Relaxed structures from a DFT study of interstitial Li at the intrinsic stacking fault on (111) in AlAs (F-43m)

They can include metastable forms and reference structures, such as a clean host or a free molecule. Learned potentials proposed many of the starting structures, and made any amorphous part.

A guest at one site (Al96As96Li, charge +1), relaxed in r2SCAN:
193
Lattice="12.0466 -6.9551 0 0 13.9102 0 0 0 26.2534" pbc="T T T"
As 6.023 -3.478 2.447
As 10.038 -3.478 2.446
As 10.038 3.477 2.447
As -0.001 6.955 2.447
As 8.03 6.955 2.447
As 2.007 10.432 2.447
As 4.015 -0.001 2.45
As 8.032 -0.002 2.452
As 2.007 3.477 2.45
As 6.023 3.477 2.45
As 4.015 6.957 2.452
As 12.044 6.954 2.452
Al 8.03 -4.637 3.265
Al 12.045 -4.637 3.265
Al 6.023 -1.16 3.265
Al 10.04 -1.161 3.266
Al 4.015 2.318 3.266
Al 8.031 2.318 3.265
Al 2.007 5.796 3.265
Al 6.023 5.796 3.265
Al 10.036 5.794 3.266
Al -0.001 9.273 3.265
Al 4.015 9.276 3.266
Al 2.006 12.75 3.265
As 8.03 -4.637 5.725
As 2.007 -1.159 5.724
As 6.022 -1.159 5.724
As 10.04 -1.16 5.724
As 0 2.318 5.724
As 4.015 2.318 5.726
As 8.03 2.318 5.724
As 2.007 5.795 5.724
As 6.022 5.795 5.724
As 10.036 5.795 5.724
As -0.001 9.273 5.725
As 4.015 9.275 5.724
Al 10.039 -5.797 6.537
Al 4.015 -2.317 6.539
Al 8.03 -2.318 6.537
Al 2.007 1.159 6.539
Al 6.022 1.159 6.539
Al 10.037 1.158 6.537
Al 0 4.636 6.539
Al 4.015 4.636 6.539
Al 8.029 4.636 6.539
Al 2.008 8.114 6.537
Al 6.021 8.114 6.537
Al -0.001 11.593 6.537
As 10.041 -5.797 8.998
As 4.015 -2.319 9.001
As 8.029 -2.316 8.998
As 2.007 1.159 9.002
As 6.022 1.159 9.002
As 10.035 1.158 8.998
As -0.001 4.636 9.001
As 4.015 4.636 9.002
As 8.03 4.636 9.001
As 2.009 8.112 8.998
As 6.02 8.112 8.998
As 0 11.594 8.998
Al 10.035 -3.478 9.813
Al 0.001 0.001 9.823
Al 4.015 0 9.819
Al 8.028 0.001 9.823
Al 12.044 0.002 9.813
Al 2.007 3.477 9.819
Al 6.022 3.477 9.82
Al 10.041 3.477 9.813
Al 4.015 6.952 9.823
Al 8.032 6.958 9.812
Al 2.005 10.43 9.812
Al 6.024 10.43 9.812
As 10.03 -3.479 12.282
As 0.003 0.002 12.298
As 4.014 -0.003 12.296
As 8.026 0.002 12.298
As 12.042 0.007 12.282
As 2.005 3.478 12.295
As 6.024 3.478 12.296
As 10.046 3.476 12.282
As 4.014 6.95 12.298
As 8.033 6.962 12.282
As 2.002 10.426 12.282
As 6.027 10.426 12.282
Al 10.04 -5.793 13.11
Al 8.026 -2.319 13.109
Al 12.033 -2.312 13.078
Al 2.012 1.162 13.112
Al 6.017 1.161 13.113
Al 10.035 1.162 13.109
Al 4.014 4.631 13.112
Al 8.042 4.643 13.078
Al 2.005 8.111 13.109
Al 6.024 8.11 13.109
Al 0.003 11.592 13.11
Al 4.014 11.577 13.079
As 10.052 -5.785 15.581
As 8.014 -2.312 15.58
As 11.968 -2.273 15.55
As 2.026 1.17 15.6
As 6.003 1.17 15.601
As 10.024 1.17 15.58
As 4.014 4.614 15.6
As 8.108 4.682 15.55
As 2.004 8.097 15.58
As 6.025 8.097 15.58
As 4.015 11.502 15.55
As 0.015 11.598 15.58
Al 10.008 -3.478 16.414
Al 4.015 -0.142 16.354
Al 0.002 0.001 16.415
Al 8.028 0.001 16.415
Al 12.031 0.027 16.413
Al 1.883 3.549 16.354
Al 6.146 3.549 16.354
Al 10.069 3.477 16.414
Al 4.014 6.952 16.415
Al 8.045 6.982 16.413
Al 1.991 10.407 16.414
Al 6.038 10.406 16.414
Li 4.015 2.319 17.227
As 4.015 0.02 18.848
As 2.024 3.467 18.849
As 6.005 3.467 18.848
As 6.021 -3.475 18.867
As 10.041 -3.478 18.867
As 8.036 -0.003 18.867
As 10.035 3.477 18.867
As 0.001 6.953 18.867
As 4.015 6.961 18.866
As 8.028 6.952 18.867
As 12.04 6.952 18.866
As 2.008 10.435 18.867
Al 8.03 -4.637 19.695
Al 12.045 -4.646 19.686
Al 6.031 -1.156 19.686
Al 10.043 -1.162 19.695
Al 8.031 2.309 19.686
Al 2.014 5.801 19.686
Al 6.015 5.801 19.686
Al 10.033 5.793 19.695
Al -0.001 9.273 19.695
Al 4.015 9.279 19.695
Al 1.999 12.755 19.686
Al 4.015 2.318 19.837
As 8.03 -4.637 22.147
As 2.01 -1.16 22.141
As 6.019 -1.16 22.141
As 10.037 -1.159 22.147
As 0 2.321 22.141
As 8.029 2.321 22.141
As 2.005 5.794 22.141
As 6.024 5.794 22.141
As 10.038 5.796 22.147
As -0.001 9.273 22.147
As 4.015 9.273 22.147
As 4.015 2.318 22.24
Al 10.038 -5.796 22.967
Al 8.03 -2.319 22.967
Al 12.044 -2.318 22.97
Al 1.983 1.145 22.99
Al 6.047 1.145 22.99
Al 10.038 1.159 22.967
Al 8.032 4.638 22.97
Al 4.015 4.665 22.99
Al 2.006 8.114 22.967
Al 6.023 8.114 22.967
Al -0.001 11.591 22.967
Al 4.015 11.59 22.97
As 10.039 -5.796 25.422
As 8.03 -2.318 25.422
As 12.045 -2.318 25.424
As 2.002 1.156 25.438
As 6.027 1.156 25.438
As 10.037 1.159 25.422
As 4.015 4.642 25.438
As 8.031 4.637 25.424
As 2.007 8.113 25.422
As 6.022 8.113 25.422
As 0 11.592 25.422
As 4.015 11.591 25.424
Al 6.023 -3.478 26.243
Al 10.037 -3.478 26.243
Al 4.015 -0.004 26.248
Al 2.004 3.479 26.248
Al 6.025 3.479 26.248
Al 10.039 3.477 26.243
Al -0.001 6.956 26.243
Al 8.03 6.956 26.243
Al 2.006 10.432 26.243
Al 8.036 -0.003 26.251
Al 4.015 6.961 26.251
Al 12.04 6.952 26.251

A guest at one site (Al96As96Li, charge +1), relaxed in r2SCAN:
193
Lattice="12.0466 -6.9551 0 0 13.9102 0 0 0 26.2534" pbc="T T T"
As 6.021 -3.471 2.44
As 10.039 -3.472 2.445
As -0.001 0.006 2.444
As 4.015 0.006 2.444
As 8.029 0.005 2.445
As 12.045 0.007 2.445
As 2.007 3.482 2.44
As 6.021 3.483 2.445
As 10.039 3.484 2.44
As 4.015 6.962 2.445
As 8.031 6.96 2.445
As 2.007 10.438 2.444
Al 8.028 -4.63 3.251
Al 2.007 -1.154 3.253
Al 6.021 -1.155 3.257
Al 10.038 -1.154 3.257
Al 0.002 2.323 3.257
Al 4.012 2.323 3.257
Al 8.032 2.325 3.251
Al 12.045 2.326 3.257
Al 2.007 5.799 3.251
Al 6.022 5.802 3.257
Al 10.04 5.8 3.257
Al 4.015 9.282 3.257
As 8.023 -4.627 5.713
As 2.007 -1.154 5.72
As 6.02 -1.156 5.724
As 10.038 -1.154 5.721
As 0.003 2.323 5.724
As 4.011 2.323 5.724
As 8.038 2.328 5.713
As 12.045 2.328 5.724
As 2.007 5.793 5.713
As 6.022 5.801 5.721
As 10.041 5.799 5.724
As 4.015 9.283 5.724
Al 10.031 -5.786 6.51
Al 4.009 -2.309 6.538
Al 8.031 -2.311 6.533
Al 12.044 -2.313 6.533
Al 2.007 1.158 6.538
Al 6.03 1.169 6.51
Al 10.039 1.164 6.533
Al 4.016 4.642 6.533
Al 8.03 4.644 6.533
Al 2.007 8.111 6.51
Al 6.021 8.119 6.533
Al 0.005 11.601 6.538
As 9.983 -5.759 8.973
As 4 -2.304 9.019
As 8.021 -2.307 8.996
As 12.045 -2.324 8.996
As 2.007 1.147 9.019
As 6.077 1.196 8.974
As 10.048 1.17 8.996
As 4.015 4.631 8.996
As 8.04 4.649 8.996
As 2.007 8.057 8.974
As 6.012 8.125 8.996
As 0.014 11.606 9.019
Al 11.959 -6.899 9.779
Al 6.021 -3.471 9.832
Al 10.029 -3.453 9.828
Al 8.052 0.004 9.828
Al 12.034 -0.012 9.828
Al 4.101 0.056 9.779
Al 2.007 3.482 9.832
Al 6.032 3.502 9.828
Al 10.039 3.484 9.832
Al 4.026 6.943 9.828
Al 8.009 6.959 9.828
Al 2.007 10.338 9.779
Li 2.007 -1.153 11.155
As 12.038 -6.945 12.289
As 6.035 -3.479 12.296
As 10.042 -3.469 12.293
As 4.022 0.01 12.289
As 8.031 0 12.293
As 12.041 0.008 12.293
As 2.007 3.498 12.296
As 6.018 3.486 12.293
As 10.025 3.476 12.296
As 4.02 6.963 12.293
As 8.029 6.955 12.293
As 2.007 10.43 12.289
Al 10.012 -5.776 13.134
Al 8.035 -2.314 13.133
Al 12.044 -2.308 13.133
Al 6.048 1.179 13.134
Al 10.034 1.161 13.134
Al 4.016 4.647 13.133
Al 8.025 4.641 13.133
Al 2.007 8.09 13.134
Al 6.026 8.116 13.134
Al 4.048 -2.332 13.151
Al 2.007 1.204 13.151
Al 12.012 4.623 13.151
As 10.039 -5.791 15.589
As 4.016 -2.313 15.601
As 8.031 -2.313 15.592
As 2.007 1.166 15.601
As 6.022 1.164 15.589
As 10.037 1.164 15.592
As -0.001 4.643 15.592
As 4.015 4.643 15.592
As 8.029 4.642 15.592
As 12.045 4.642 15.601
As 2.007 8.121 15.589
As 6.023 8.119 15.592
Al 12.043 -6.948 16.418
Al 6.028 -3.475 16.418
Al 10.039 -3.47 16.415
Al 4.018 0.007 16.418
Al 8.031 0.004 16.415
Al 12.044 0.006 16.415
Al 2.007 3.49 16.418
Al 6.021 3.485 16.415
Al 10.032 3.48 16.418
Al 4.017 6.961 16.415
Al 8.029 6.959 16.415
Al 2.007 10.435 16.418
As 12.045 -6.949 18.869
As 6.023 -3.472 18.87
As 10.038 -3.473 18.868
As 4.015 0.006 18.869
As 8.03 0.006 18.868
As 2.007 3.483 18.87
As 6.023 3.482 18.868
As 10.038 3.483 18.87
As 0 6.961 18.868
As 4.014 6.961 18.868
As 8.031 6.961 18.868
As 2.007 10.437 18.869
Al 8.031 -4.631 19.69
Al 12.045 -4.63 19.689
Al 2.007 -1.154 19.687
Al 6.024 -1.154 19.69
Al 10.038 -1.154 19.687
Al 4.015 2.325 19.689
Al 8.03 2.324 19.69
Al 12.045 2.323 19.69
Al 2.007 5.802 19.69
Al 6.022 5.802 19.687
Al 10.037 5.801 19.69
Al 4.015 9.278 19.69
As 8.03 -4.631 22.145
As 2.007 -1.154 22.143
As 6.023 -1.154 22.145
As 10.038 -1.154 22.143
As -0.001 2.324 22.145
As 4.015 2.324 22.145
As 8.03 2.324 22.145
As 2.007 5.802 22.145
As 6.022 5.802 22.143
As 10.038 5.802 22.145
As -0.001 9.279 22.145
As 4.015 9.279 22.145
Al 10.038 -5.79 22.963
Al 4.014 -2.313 22.961
Al 8.031 -2.313 22.962
Al 2.007 1.164 22.961
Al 6.023 1.165 22.963
Al 10.038 1.164 22.962
Al -0.001 4.643 22.962
Al 4.015 4.643 22.962
Al 8.03 4.642 22.962
Al 2.007 8.12 22.963
Al 6.023 8.119 22.962
Al -0.001 11.598 22.961
As 10.038 -5.79 25.421
As 4.014 -2.312 25.419
As 8.031 -2.313 25.421
As 2.007 1.164 25.419
As 6.022 1.165 25.421
As 10.037 1.164 25.421
As -0.001 4.643 25.421
As 4.015 4.643 25.421
As 8.029 4.642 25.421
As 2.007 8.12 25.421
As 6.023 8.119 25.421
As 0 11.598 25.419
Al 6.022 -3.472 26.233
Al 10.039 -3.472 26.236
Al -0.001 0.006 26.235
Al 4.015 0.006 26.235
Al 8.03 0.005 26.236
Al 12.045 0.006 26.236
Al 2.007 3.482 26.233
Al 6.022 3.483 26.236
Al 10.039 3.484 26.233
Al 4.015 6.962 26.236
Al 8.031 6.96 26.236
Al 2.007 10.438 26.235

A guest at one site (Al96As96Li, charge +1), relaxed in r2SCAN:
193
Lattice="12.0466 -6.9551 0 0 13.9102 0 0 0 26.2534" pbc="T T T"
As 6.023 -3.476 2.436
As 10.039 -3.479 2.436
As 0.001 0.001 2.431
As 4.015 0 2.435
As 8.029 0.001 2.431
As 2.007 3.477 2.435
As 6.023 3.477 2.435
As 10.037 3.476 2.436
As 0.001 6.955 2.436
As 4.015 6.953 2.431
As 8.029 6.955 2.436
As 2.007 10.434 2.436
Al 8.031 -4.637 3.248
Al 2.007 -1.157 3.248
Al 6.023 -1.157 3.248
Al 10.037 -1.158 3.242
Al 0.001 2.317 3.248
Al 4.015 2.318 3.245
Al 8.029 2.317 3.248
Al 2.01 5.795 3.248
Al 6.021 5.795 3.248
Al 10.04 5.797 3.242
Al 0 9.273 3.248
Al 4.015 9.271 3.242
As 8.031 -4.637 5.712
As 2.007 -1.156 5.715
As 6.023 -1.156 5.715
As 10.031 -1.155 5.704
As 0.002 2.316 5.715
As 4.015 2.318 5.711
As 8.028 2.316 5.715
As 2.011 5.795 5.715
As 6.019 5.795 5.715
As 10.046 5.8 5.704
As -0.001 9.273 5.712
As 4.015 9.265 5.704
Al 10.038 -5.795 6.524
Al 8.03 -2.319 6.524
Al 12.039 -2.314 6.501
Al 2.013 1.162 6.529
Al 6.017 1.162 6.529
Al 10.039 1.161 6.524
Al 4.015 4.63 6.529
Al 8.038 4.641 6.501
Al 2.006 8.114 6.524
Al 6.024 8.114 6.524
Al 0.001 11.591 6.524
Al 4.015 11.583 6.501
As 10.048 -5.79 8.988
As 8.02 -2.313 8.988
As 11.991 -2.287 8.965
As 2.023 1.168 9.01
As 6.008 1.168 9.01
As 10.029 1.165 8.988
As 4.015 4.619 9.01
As 8.085 4.668 8.965
As 2.007 8.103 8.988
As 6.023 8.103 8.988
As 4.015 11.528 8.965
As 0.01 11.597 8.988
Al 10.017 -3.479 9.819
Al 4.015 -0.1 9.77
Al 0.001 0.001 9.824
Al 8.029 0.001 9.824
Al 12.036 0.019 9.819
Al 1.92 3.528 9.77
Al 6.11 3.528 9.77
Al 10.06 3.476 9.819
Al 4.015 6.953 9.824
Al 8.04 6.974 9.819
Al 1.996 10.415 9.819
Al 6.035 10.415 9.819
Li 4.015 2.318 11.147
As 6.028 -3.476 12.284
As 10.037 -3.483 12.284
As 4.015 -0.009 12.281
As 8.043 -0.008 12.287
As 2 3.482 12.281
As 6.03 3.482 12.281
As 10.039 3.472 12.284
As 12.033 6.948 12.287
As 0.004 6.958 12.284
As 4.015 6.97 12.287
As 8.026 6.958 12.284
As 2.002 10.434 12.284
Al 8.034 -2.322 13.125
Al 12.02 -2.304 13.124
Al 1.973 1.139 13.143
Al 6.057 1.139 13.143
Al 10.043 1.158 13.125
Al 12.042 4.633 13.125
Al 4.015 4.676 13.143
Al 8.056 4.651 13.124
Al 2.006 8.119 13.125
Al 6.024 8.119 13.125
Al 10.033 8.113 13.125
Al 4.015 11.562 13.124
As 10.038 -5.796 15.584
As 4.015 -2.317 15.58
As 8.031 -2.319 15.584
As 2.006 1.159 15.592
As 6.024 1.159 15.592
As 10.039 1.159 15.584
As 0 4.636 15.58
As 4.015 4.638 15.592
As 8.03 4.636 15.58
As 12.045 4.636 15.584
As 2.007 8.115 15.584
As 6.023 8.115 15.584
Al 6.025 -3.478 16.406
Al 10.038 -3.479 16.406
Al 4.015 -0.003 16.409
Al 8.037 -0.003 16.41
Al 2.005 3.479 16.409
Al 6.026 3.479 16.409
Al 10.039 3.476 16.406
Al 0.001 6.957 16.406
Al 4.015 6.962 16.41
Al 8.03 6.957 16.406
Al 12.04 6.952 16.41
Al 2.005 10.433 16.406
As 6.022 -3.477 18.859
As 10.039 -3.477 18.859
As -0.001 0 18.861
As 4.015 -0.001 18.86
As 8.031 0 18.861
As 2.007 3.478 18.86
As 6.023 3.478 18.86
As 10.038 3.478 18.859
As -0.001 6.954 18.859
As 4.015 6.955 18.861
As 8.031 6.954 18.859
As 2.008 10.433 18.859
Al 8.031 -4.637 19.678
Al 12.045 -4.637 19.681
Al 6.024 -1.16 19.681
Al 10.039 -1.16 19.681
Al 4.015 2.318 19.679
Al 8.032 2.318 19.681
Al 2.007 5.797 19.681
Al 6.023 5.797 19.681
Al 10.038 5.796 19.681
Al 0 9.273 19.678
Al 4.015 9.274 19.681
Al 2.007 12.75 19.681
As 8.031 -4.637 22.134
As 2.007 -1.159 22.136
As 6.023 -1.159 22.136
As 10.039 -1.159 22.136
As -0.001 2.318 22.136
As 4.015 2.318 22.134
As 8.031 2.318 22.136
As 2.007 5.796 22.136
As 6.023 5.796 22.136
As 10.038 5.796 22.136
As 0 9.273 22.134
As 4.015 9.274 22.136
Al 10.038 -5.796 22.953
Al 4.015 -2.318 22.954
Al 8.031 -2.319 22.953
Al 2.008 1.159 22.952
Al 6.023 1.159 22.952
Al 10.039 1.159 22.953
Al 0 4.637 22.954
Al 4.015 4.636 22.952
Al 8.031 4.637 22.954
Al 2.007 8.115 22.953
Al 6.023 8.115 22.953
Al -0.001 11.591 22.953
As 10.038 -5.796 25.412
As 4.015 -2.318 25.412
As 8.031 -2.319 25.412
As 2.008 1.16 25.411
As 6.022 1.159 25.411
As 10.039 1.159 25.412
As 0 4.637 25.413
As 4.015 4.636 25.411
As 8.031 4.637 25.412
As 2.007 8.115 25.412
As 6.023 8.115 25.412
As -0.001 11.591 25.412
Al 6.023 -3.477 26.227
Al 10.039 -3.478 26.227
Al 0 0 26.224
Al 4.015 0 26.226
Al 8.03 0 26.224
Al 2.007 3.477 26.226
Al 6.023 3.477 26.226
Al 10.038 3.477 26.227
Al 0.001 6.955 26.227
Al 4.015 6.954 26.224
Al 8.03 6.955 26.227
Al 2.007 10.434 26.227

A guest at one site (Al96As96Li, charge +1), relaxed in r2SCAN:
193
Lattice="12.0466 -6.9551 0 0 13.9102 0 0 0 26.2534" pbc="T T T"
As 10.031 -3.474 2.436
As 4.01 -0.003 2.44
As 8.028 0.002 2.437
As 12.039 0.004 2.436
As 1.997 3.484 2.44
As 6.023 3.484 2.439
As 10.035 3.481 2.436
As 4.01 6.961 2.437
As 8.027 6.96 2.436
As 12.039 6.957 2.437
As 2.002 10.433 2.436
As 6.018 10.433 2.436
Al 12.035 -4.636 3.245
Al 6.023 -1.161 3.245
Al 4.01 2.321 3.209
Al 8.032 2.319 3.245
Al 2.001 5.806 3.245
Al 6.019 5.806 3.245
Al 1.997 12.75 3.245
Al 8.025 -4.634 3.252
Al 10.035 -1.157 3.252
Al 12.041 2.321 3.252
Al 10.031 5.798 3.252
Al 4.01 9.279 3.252
As 8.025 -4.634 5.716
As 12.024 -4.627 5.71
As 6.021 -1.174 5.71
As 10.034 -1.157 5.716
As 4.01 2.321 5.698
As 8.042 2.328 5.71
As 12.041 2.321 5.716
As 1.988 5.81 5.71
As 6.032 5.81 5.71
As 10.033 5.799 5.716
As 4.01 9.277 5.716
As 1.999 12.736 5.71
Al 8.034 -2.321 6.537
Al 12.037 -2.313 6.537
Al 1.954 1.135 6.5
Al 6.065 1.135 6.501
Al 10.042 1.158 6.537
Al 8.03 4.642 6.537
Al 12.033 4.634 6.537
Al 4.01 4.695 6.5
Al 2.002 8.127 6.537
Al 6.018 8.127 6.537
Al 10.025 8.113 6.537
Al 4.01 11.59 6.537
Li 4.01 2.321 8.181
As 10.032 -5.787 8.996
As 8.021 -2.319 8.996
As 12.024 -2.306 8.996
As 1.983 1.152 9.007
As 6.036 1.152 9.007
As 10.034 1.168 8.996
As 8.042 4.649 8.996
As 4.01 4.661 9.007
As 1.996 8.115 8.996
As 6.024 8.115 8.996
As -0.001 11.591 8.996
As 4.01 11.575 8.996
Al 10.027 -3.474 9.839
Al 8.062 -0.018 9.847
Al 12.037 0.008 9.839
Al 10.04 3.481 9.839
Al 12.004 6.937 9.847
Al 4.01 7.001 9.847
Al 8.029 6.963 9.839
Al 2 10.43 9.839
Al 6.02 10.43 9.839
Al 4.01 -0.051 9.87
Al 1.955 3.508 9.87
Al 6.065 3.508 9.87
As 6.018 -3.476 12.298
As 10.032 -3.474 12.298
As 4.01 -0.001 12.315
As 8.026 0.002 12.301
As 12.04 0.003 12.298
As 1.999 3.482 12.315
As 6.021 3.482 12.315
As 10.034 3.481 12.298
As 4.01 6.959 12.301
As 8.026 6.958 12.298
As 12.04 6.957 12.301
As 2.002 10.434 12.298
Al 10.031 -5.791 13.13
Al 8.025 -2.319 13.13
Al 12.032 -2.311 13.135
Al 1.998 1.16 13.134
Al 6.022 1.16 13.134
Al 10.036 1.164 13.13
Al 4.01 4.644 13.134
Al 8.034 4.644 13.135
Al 12.042 4.636 13.13
Al 1.999 8.118 13.13
Al 6.021 8.118 13.13
Al 4.01 11.585 13.135
As 10.033 -5.793 15.59
As 8.025 -2.315 15.59
As 12.039 -2.315 15.593
As 2.001 1.162 15.592
As 6.018 1.162 15.592
As 10.033 1.163 15.59
As 4.01 4.64 15.592
As 8.027 4.641 15.593
As 12.041 4.64 15.59
As 2.002 8.117 15.59
As 6.018 8.117 15.59
As 4.01 11.593 15.593
Al 6.018 -3.475 16.411
Al 10.032 -3.475 16.411
Al 4.01 0.002 16.411
Al 8.027 0.002 16.411
Al 12.041 0.004 16.411
Al 2.001 3.481 16.411
Al 6.019 3.481 16.411
Al 10.034 3.48 16.411
Al 4.01 6.96 16.411
Al 8.026 6.959 16.411
Al 12.04 6.957 16.411
Al 2.001 10.435 16.411
As 12.041 -6.952 18.865
As 6.018 -3.475 18.865
As 10.033 -3.475 18.865
As 4.01 0.003 18.865
As 8.026 0.003 18.865
As 12.041 0.003 18.865
As 2.002 3.48 18.865
As 6.018 3.48 18.865
As 10.033 3.48 18.865
As 4.01 6.958 18.865
As 8.025 6.958 18.865
As 2.002 10.435 18.865
Al 8.025 -4.634 19.683
Al 12.041 -4.634 19.682
Al 2.002 -1.156 19.682
Al 6.018 -1.156 19.682
Al 10.033 -1.156 19.682
Al 4.01 2.321 19.682
Al 8.026 2.321 19.682
Al 12.041 2.321 19.683
Al 2.002 5.799 19.682
Al 6.018 5.799 19.682
Al 10.033 5.799 19.682
Al 4.01 9.277 19.682
As 8.025 -4.634 22.14
As 12.041 -4.634 22.14
As 2.002 -1.156 22.14
As 6.018 -1.156 22.14
As 10.033 -1.156 22.14
As 4.01 2.321 22.14
As 8.025 2.321 22.14
As 12.041 2.321 22.14
As 2.002 5.799 22.14
As 6.018 5.799 22.14
As 10.033 5.799 22.14
As 4.01 9.277 22.14
Al 10.033 -5.793 22.954
Al 4.01 -2.315 22.954
Al 8.026 -2.315 22.954
Al 12.041 -2.316 22.954
Al 2.002 1.162 22.954
Al 6.018 1.162 22.954
Al 10.033 1.162 22.954
Al 4.01 4.64 22.954
Al 8.025 4.64 22.954
Al 12.041 4.64 22.954
Al 2.002 8.117 22.954
Al 6.018 8.117 22.954
As 10.033 -5.793 25.414
As 4.01 -2.316 25.416
As 8.025 -2.315 25.414
As 12.041 -2.315 25.416
As 2.002 1.162 25.416
As 6.018 1.162 25.416
As 10.033 1.162 25.414
As 4.01 4.64 25.416
As 8.026 4.64 25.416
As 12.041 4.64 25.414
As 2.002 8.117 25.414
As 6.018 8.117 25.414
Al 6.018 -3.475 26.227
Al 10.032 -3.475 26.227
Al 4.01 0.003 26.225
Al 8.027 0.002 26.227
Al 12.041 0.004 26.227
Al 2.002 3.481 26.225
Al 6.018 3.481 26.225
Al 10.034 3.481 26.227
Al 4.01 6.959 26.227
Al 8.026 6.959 26.227
Al 12.04 6.957 26.227
Al 2.002 10.435 26.227

A guest at one site (Al96As96Li, charge +1), relaxed in r2SCAN:
193
Lattice="12.0466 -6.9551 0 0 13.9102 0 0 0 26.2534" pbc="T T T"
As 6.022 -3.476 2.453
As 10.039 -3.478 2.453
As 4.015 0 2.454
As 8.031 -0.001 2.456
As 2.007 3.477 2.454
As 6.022 3.477 2.454
As 10.037 3.477 2.453
As 0 6.954 2.453
As 4.015 6.956 2.456
As 8.029 6.954 2.453
As 12.045 6.955 2.456
As 2.007 10.434 2.453
Al 8.03 -4.637 3.263
Al 2.007 -1.159 3.27
Al 6.022 -1.159 3.27
Al 10.04 -1.16 3.269
Al 0 2.318 3.27
Al 4.015 2.318 3.27
Al 8.03 2.318 3.27
Al 2.007 5.795 3.27
Al 6.022 5.795 3.27
Al 10.036 5.795 3.269
Al -0.001 9.273 3.263
Al 4.015 9.275 3.269
As 8.03 -4.637 5.723
As 2.007 -1.159 5.732
As 6.023 -1.159 5.732
As 10.041 -1.161 5.731
As 0 2.318 5.732
As 4.015 2.318 5.733
As 8.03 2.318 5.732
As 2.008 5.796 5.732
As 6.022 5.796 5.732
As 10.035 5.794 5.731
As -0.001 9.273 5.723
As 4.015 9.277 5.731
Al 4.015 -2.315 6.547
Al 8.032 -2.321 6.538
Al 2.007 1.159 6.545
Al 6.022 1.159 6.545
Al 10.041 1.159 6.538
Al 0.002 4.635 6.547
Al 4.015 4.637 6.545
Al 8.027 4.635 6.547
Al 12.044 4.635 6.538
Al 2.006 8.117 6.538
Al 6.024 8.117 6.538
Al 10.035 8.114 6.538
As 4.015 -2.314 9.014
As 8.033 -2.324 9
As 2.006 1.159 9.013
As 6.023 1.159 9.013
As 10.044 1.16 9
As 0.003 4.634 9.014
As 4.015 4.638 9.013
As 8.026 4.634 9.014
As 12.043 4.631 9
As 2.003 8.119 9
As 6.026 8.119 9
As 10.032 8.115 9
Al 6.024 -3.475 9.825
Al 10.04 -3.48 9.825
Al 4.015 0.005 9.832
Al 8.04 -0.006 9.802
Al 2.011 3.475 9.832
Al 6.018 3.475 9.833
Al 10.036 3.475 9.825
Al 12.036 6.95 9.802
Al 0.002 6.955 9.825
Al 4.015 6.966 9.802
Al 8.027 6.955 9.826
Al 2.006 10.435 9.825
As 6.024 -3.466 12.297
As 10.047 -3.485 12.297
As 4.015 0.017 12.321
As 8.086 -0.032 12.274
As 2.021 3.469 12.321
As 6.008 3.469 12.321
As 10.028 3.47 12.297
As 11.99 6.923 12.274
As 0.01 6.95 12.297
As 4.015 7.02 12.274
As 8.019 6.95 12.297
As 2.005 10.444 12.297
Al 4.015 -2.318 13.132
Al 8.04 -2.338 13.129
Al 1.919 1.108 13.078
Al 6.11 1.108 13.078
Al 10.06 1.16 13.129
Al 0 4.636 13.132
Al 8.029 4.636 13.132
Al 12.036 4.617 13.128
Al 4.014 4.738 13.078
Al 1.995 8.133 13.128
Al 6.034 8.133 13.129
Al 10.016 8.115 13.129
Li 4.015 2.318 14.446
As 10.037 -5.791 15.593
As 8.026 -2.322 15.593
As 12.033 -2.311 15.596
As 2 1.155 15.588
As 6.03 1.155 15.588
As 10.039 1.164 15.593
As 4.015 4.645 15.588
As 8.043 4.644 15.596
As 2.002 8.112 15.593
As 6.027 8.112 15.593
As 0.003 11.589 15.593
As 4.015 11.577 15.596
Al 10.033 -3.476 16.427
Al 4.015 -0.039 16.444
Al 8.055 -0.014 16.427
Al 12.042 0.004 16.427
Al 1.973 3.497 16.444
Al 6.056 3.497 16.444
Al 10.043 3.479 16.427
Al 12.021 6.941 16.427
Al 4.015 6.984 16.427
Al 8.034 6.959 16.427
Al 2.005 10.428 16.427
Al 6.024 10.428 16.427
As 10.035 -3.477 18.878
As 0.003 0.002 18.875
As 4.015 0 18.886
As 8.027 0.002 18.875
As 12.044 0.002 18.878
As 2.007 3.478 18.886
As 6.023 3.478 18.886
As 10.041 3.479 18.878
As 4.015 6.951 18.875
As 8.032 6.957 18.878
As 2.007 10.43 18.878
As 6.023 10.43 18.878
Al 8.03 -4.637 19.704
Al 12.04 -4.636 19.703
Al 6.025 -1.165 19.703
Al 10.037 -1.159 19.7
Al 4.015 2.318 19.705
Al 8.036 2.319 19.703
Al 2.003 5.801 19.703
Al 6.026 5.801 19.703
Al 10.039 5.796 19.7
Al -0.001 9.273 19.704
Al 4.015 9.273 19.7
Al 2.005 12.746 19.703
As 8.03 -4.637 22.157
As 2.007 -1.159 22.155
As 6.023 -1.159 22.155
As 10.036 -1.158 22.154
As -0.001 2.318 22.155
As 4.015 2.318 22.157
As 8.03 2.318 22.155
As 2.007 5.796 22.155
As 6.022 5.796 22.155
As 10.039 5.797 22.154
As -0.001 9.273 22.157
As 4.015 9.272 22.154
Al 10.038 -5.796 22.976
Al 8.031 -2.319 22.976
Al 12.045 -2.318 22.974
Al 2.006 1.159 22.976
Al 6.023 1.159 22.976
Al 10.038 1.159 22.976
Al 4.015 4.638 22.976
Al 8.031 4.637 22.974
Al 2.007 8.115 22.976
Al 6.023 8.115 22.976
Al -0.001 11.592 22.976
Al 4.015 11.591 22.974
As 10.038 -5.796 25.432
As 4.015 -2.318 25.429
As 8.03 -2.318 25.432
As 2.007 1.159 25.432
As 6.023 1.159 25.432
As 10.038 1.159 25.432
As -0.001 4.637 25.429
As 4.015 4.637 25.432
As 8.03 4.636 25.429
As 2.007 8.114 25.432
As 6.022 8.114 25.432
As -0.001 11.592 25.432
Al 6.022 -3.477 26.248
Al 10.039 -3.478 26.248
Al 4.015 0 26.248
Al 2.007 3.478 26.248
Al 6.023 3.478 26.248
Al 10.037 3.478 26.248
Al 0 6.954 26.248
Al 8.03 6.954 26.248
Al 2.007 10.433 26.248
Al -0.001 0 26.25
Al 8.031 0 26.25
Al 4.015 6.955 26.25
